Relaxed structures from a DFT study of TiF2 (Fm-3m)

They can include metastable forms and reference structures, such as a clean host or a free molecule. Learned potentials proposed many of the starting structures, and made any amorphous part.

A crystal (2 F and 1 Ti atoms), relaxed in rev-vdW-DF2:
3
Lattice="0 2.5478 2.5478 2.5478 0 2.5478 2.5478 2.5478 0" pbc="T T T"
Ti 0 0 0
F 1.274 1.274 1.274
F 3.822 3.822 3.822

A crystal (2 F and 1 Ti atoms, net moment 2 μB), relaxed in rev-vdW-DF2:
3
Lattice="0 2.5734 2.5734 2.5734 0 2.5734 2.5734 2.5734 0" pbc="T T T"
Ti 0 0 0
F 1.287 1.287 1.287
F 3.86 3.86 3.86
